Relaxed structures: P-3m1 SnS2(0001) on Pm-3m KHgF3(100)

5 cells of SnS2(0001) on 3 of KHgF3(100), with [1-100] along [011]; the film is strained by +4.5% and +0.5% in the plane and −1.9% along its normal. The learned potential PET-MAD placed the film on the substrate, for up to three pairs of terminations. DFT then relaxed up to 6 Å on each side of the interface, with the rest of the substrate held and the rest of the film rigid, and the same atoms of each slab alone.

The interface (45 F, 15 Hg, 15 K, 40 S and 20 Sn atoms), relaxed in r2SCAN+rVV10:
135
Lattice="4.5102 4.5102 0 -9.0205 4.5102 0 0 0 56" pbc="T T F"
F -2.383 2.967 6.634
F 2.127 2.967 6.634
F -2.383 7.478 6.634
K -4.629 4.198 6.994
K -0.118 4.198 6.994
K -4.629 8.709 6.994
F -0.188 1.912 8.389
F -4.698 6.422 8.389
F -0.188 6.422 8.389
Hg -2.447 2.162 8.707
Hg 2.063 2.162 8.707
Hg -2.447 6.672 8.707
F -7.265 4.448 9.235
F -2.755 4.448 9.235
F 1.755 4.448 9.235
F -1.782 2.24 10.879
F -6.292 6.75 10.879
F -1.782 6.75 10.879
K -4.793 4.516 11.039
K -0.283 4.515 11.039
K 4.227 4.515 11.039
F -4.51 2.255 13.107
Hg -2.255 2.255 13.107
F 0 2.255 13.107
Hg 2.255 2.255 13.107
F -6.765 4.51 13.107
F -2.255 4.51 13.107
F 2.255 4.51 13.107
F -4.51 6.765 13.107
Hg -2.255 6.765 13.107
K 0 0 15.362
F -2.255 2.255 15.362
F 2.255 2.255 15.362
K -4.51 4.51 15.362
K 0 4.51 15.362
F -2.255 6.765 15.362
F -4.51 2.255 17.617
Hg -2.255 2.255 17.617
F 0 2.255 17.617
Hg 2.255 2.255 17.617
F -6.765 4.51 17.617
F -2.255 4.51 17.617
F 2.255 4.51 17.617
F -4.51 6.765 17.617
Hg -2.255 6.765 17.617
K 0 0 19.872
F -2.255 2.255 19.872
F 2.255 2.255 19.872
K -4.51 4.51 19.872
K 0 4.51 19.872
F -2.255 6.765 19.872
F -4.51 2.255 22.127
Hg -2.255 2.255 22.127
F 0 2.255 22.127
Hg 2.255 2.255 22.127
F -6.765 4.51 22.127
F -2.255 4.51 22.127
F 2.255 4.51 22.127
F -4.51 6.765 22.127
Hg -2.255 6.765 22.127
K -4.447 4.436 24.198
F 1.739 2.298 24.327
K -0.04 0.19 24.415
F -2.347 1.867 24.35
K 0.096 4.571 24.431
F -1.741 7.04 24.351
F -4.464 6.72 25.727
F -2.308 4.556 25.87
F -0.133 2.469 26.508
F 2.488 4.386 26.499
F -6.965 4.599 26.47
Hg -2.315 6.733 26.466
Hg -6.709 6.752 26.497
Hg -2.265 2.29 26.567
F 0.101 6.571 26.633
S -0.237 0.767 29.022
S -2.915 3.489 29.044
S 0.669 4.366 29.017
S -5.637 6.199 29.032
S -2.052 7.068 29.021
Sn -7.184 4.71 30.446
Sn 0.103 6.445 30.435
Sn -0.81 2.873 30.472
Sn 2.771 3.799 30.461
Sn -3.54 5.575 30.517
S -2.332 1.381 31.909
S 1.287 2.277 31.911
S -5.079 4.042 31.862
S -1.425 4.989 31.905
S -4.137 7.686 31.9
S -0.247 0.756 34.864
S -2.954 3.462 34.864
S 0.655 4.364 34.864
S -5.66 6.169 34.864
S -2.051 7.071 34.864
Sn -0.847 2.865 36.297
Sn 2.762 3.767 36.297
Sn -7.161 4.669 36.297
Sn -3.553 5.572 36.297
Sn 0.055 6.473 36.297
S -2.347 1.365 37.728
S 1.262 2.267 37.728
S -5.053 4.072 37.728
S -1.445 4.973 37.728
S -4.151 7.68 37.728
S -0.247 0.756 40.678
S -2.954 3.462 40.678
S 0.655 4.364 40.678
S -5.66 6.169 40.678
S -2.051 7.071 40.678
Sn -0.847 2.865 42.111
Sn 2.762 3.767 42.111
Sn -7.161 4.669 42.111
Sn -3.553 5.572 42.111
Sn 0.055 6.473 42.111
S -2.347 1.365 43.542
S 1.262 2.267 43.542
S -5.053 4.072 43.542
S -1.445 4.973 43.542
S -4.151 7.68 43.542
S -0.254 0.75 46.492
S -2.96 3.456 46.492
S 0.648 4.358 46.492
S -5.666 6.162 46.492
S -2.058 7.064 46.492
Sn -0.852 2.858 47.926
Sn 2.756 3.76 47.926
Sn -7.166 4.662 47.926
Sn -3.558 5.564 47.926
Sn 0.05 6.466 47.926
S -2.354 1.358 49.356
S 1.255 2.26 49.356
S -5.06 4.064 49.356
S -1.452 4.966 49.356
S -4.158 7.672 49.356

The strained slab of P-3m1 SnS2(0001) alone (40 S and 20 Sn atoms), relaxed in r2SCAN+rVV10:
60
Lattice="4.5102 4.5102 0 -9.0205 4.5102 0 0 0 33.6" pbc="T T F"
S -0.24 0.774 6.648
S -2.946 3.48 6.647
S 0.662 4.383 6.648
S -5.652 6.186 6.647
S -2.045 7.089 6.648
Sn -0.837 2.88 8.079
Sn 2.772 3.782 8.079
Sn -7.15 4.684 8.08
Sn -3.541 5.586 8.079
Sn 0.065 6.489 8.079
S -2.338 1.378 9.51
S 1.271 2.281 9.511
S -5.042 4.086 9.512
S -1.434 4.987 9.513
S -4.141 7.692 9.513
S -0.245 0.762 12.461
S -2.951 3.468 12.461
S 0.657 4.37 12.461
S -5.658 6.174 12.461
S -2.049 7.076 12.461
Sn -0.845 2.871 13.893
Sn 2.764 3.773 13.893
Sn -7.159 4.675 13.893
Sn -3.551 5.577 13.893
Sn 0.057 6.479 13.893
S -2.345 1.371 15.325
S 1.264 2.273 15.325
S -5.051 4.077 15.325
S -1.443 4.979 15.325
S -4.149 7.685 15.325
S -0.245 0.762 18.274
S -2.951 3.468 18.274
S 0.657 4.37 18.274
S -5.658 6.174 18.274
S -2.049 7.076 18.274
Sn -0.845 2.871 19.707
Sn 2.764 3.773 19.707
Sn -7.159 4.675 19.707
Sn -3.551 5.577 19.707
Sn 0.057 6.479 19.707
S -2.345 1.371 21.138
S 1.264 2.273 21.138
S -5.051 4.077 21.138
S -1.443 4.979 21.138
S -4.149 7.685 21.138
S -0.252 0.755 24.089
S -2.958 3.461 24.089
S 0.65 4.364 24.089
S -5.664 6.168 24.089
S -2.056 7.07 24.089
Sn -0.85 2.864 25.522
Sn 2.758 3.766 25.522
Sn -7.164 4.668 25.522
Sn -3.556 5.57 25.522
Sn 0.052 6.472 25.522
S -2.352 1.363 26.953
S 1.257 2.265 26.953
S -5.058 4.069 26.953
S -1.45 4.971 26.953
S -4.156 7.678 26.953

The interface (45 F, 15 Hg, 15 K, 40 S and 20 Sn atoms), relaxed in r2SCAN+rVV10:
135
Lattice="4.5102 4.5102 0 -9.0205 4.5102 0 0 0 56" pbc="T T F"
Hg -2.267 2.246 6.532
Hg 2.244 2.246 6.532
Hg -2.267 6.756 6.532
F -6.78 4.5 6.639
F -2.27 4.5 6.639
F 2.241 4.499 6.639
F -0.011 2.241 6.663
F -4.521 6.751 6.663
F -0.011 6.752 6.663
K -4.516 4.496 8.685
K -0.006 4.496 8.685
K -4.516 9.007 8.685
F -2.257 2.251 8.811
F -6.768 6.761 8.811
F -2.257 6.761 8.811
F -4.51 2.255 11.056
Hg -2.255 2.255 11.056
F 0 2.255 11.056
Hg 2.255 2.255 11.056
F -6.765 4.51 11.056
F -2.255 4.51 11.056
F 2.255 4.51 11.056
F -4.51 6.765 11.056
Hg -2.255 6.765 11.056
K 0 0 13.311
F -2.255 2.255 13.311
F 2.255 2.255 13.311
K -4.51 4.51 13.311
K 0 4.51 13.311
F -2.255 6.765 13.311
F -4.51 2.255 15.566
Hg -2.255 2.255 15.566
F 0 2.255 15.566
Hg 2.255 2.255 15.566
F -6.765 4.51 15.566
F -2.255 4.51 15.566
F 2.255 4.51 15.566
F -4.51 6.765 15.566
Hg -2.255 6.765 15.566
K 0 0 17.821
F -2.255 2.255 17.821
F 2.255 2.255 17.821
K -4.51 4.51 17.821
K 0 4.51 17.821
F -2.255 6.765 17.821
F -4.51 2.255 20.076
Hg -2.255 2.255 20.076
F 0 2.255 20.076
Hg 2.255 2.255 20.076
F -6.765 4.51 20.076
F -2.255 4.51 20.076
F 2.255 4.51 20.076
F -4.51 6.765 20.076
Hg -2.255 6.765 20.076
K -0.091 4.394 22.061
K -4.505 4.634 22.128
K -8.634 4.36 22.246
F -6.646 6.232 22.227
F -2.449 2.93 22.327
F -2.504 6.511 22.359
F 2.464 4.44 23.303
F -0.037 2.393 24.16
F -0.083 5.922 24.207
Hg 2.256 2.431 24.336
F -6.66 4.446 24.285
Hg -2.347 2.071 24.355
Hg -2.198 6.59 24.609
F -4.49 6.862 24.614
F -2.576 4.295 25.197
K 0.037 4.196 26.149
K -8.736 4.565 26.065
K -4.957 4.747 26.231
F 2.338 5.493 26.23
F 1.915 2.085 26.474
F -2.146 7.274 26.707
S -0.635 2.815 29.114
S 2.982 3.716 29.109
S -6.962 4.631 29.138
S -3.36 5.51 29.131
S 0.26 6.415 29.111
Sn -2.145 1.299 30.528
Sn 1.475 2.206 30.545
Sn -4.842 4.02 30.577
Sn -1.233 4.915 30.556
Sn -3.956 7.634 30.564
S -0.045 0.722 31.985
S -2.731 3.402 31.981
S 0.873 4.312 31.977
S -5.446 6.128 32.002
S -1.839 7.018 31.985
S -0.638 2.809 34.955
S 2.97 3.711 34.955
S -6.953 4.613 34.955
S -3.344 5.515 34.955
S 0.264 6.417 34.955
Sn -2.139 1.31 36.388
Sn 1.469 2.212 36.388
Sn -4.846 4.016 36.388
Sn -1.237 4.918 36.388
Sn -3.944 7.624 36.388
S -0.031 0.712 37.819
S -2.738 3.418 37.819
S 0.871 4.32 37.819
S -5.444 6.124 37.819
S -1.836 7.026 37.819
S -0.638 2.809 40.769
S 2.97 3.711 40.769
S -6.953 4.613 40.769
S -3.344 5.515 40.769
S 0.264 6.417 40.769
Sn -2.139 1.31 42.202
Sn 1.469 2.212 42.202
Sn -4.846 4.016 42.202
Sn -1.237 4.918 42.202
Sn -3.944 7.624 42.202
S -0.031 0.712 43.633
S -2.738 3.418 43.633
S 0.871 4.32 43.633
S -5.444 6.124 43.633
S -1.836 7.026 43.633
S -0.645 2.802 46.583
S 2.963 3.704 46.583
S -6.959 4.606 46.583
S -3.351 5.508 46.583
S 0.257 6.41 46.583
Sn -2.145 1.303 48.016
Sn 1.463 2.204 48.016
Sn -4.851 4.009 48.016
Sn -1.243 4.911 48.016
Sn -3.949 7.617 48.016
S -0.038 0.704 49.447
S -2.745 3.41 49.447
S 0.864 4.312 49.447
S -5.451 6.116 49.447
S -1.842 7.018 49.447
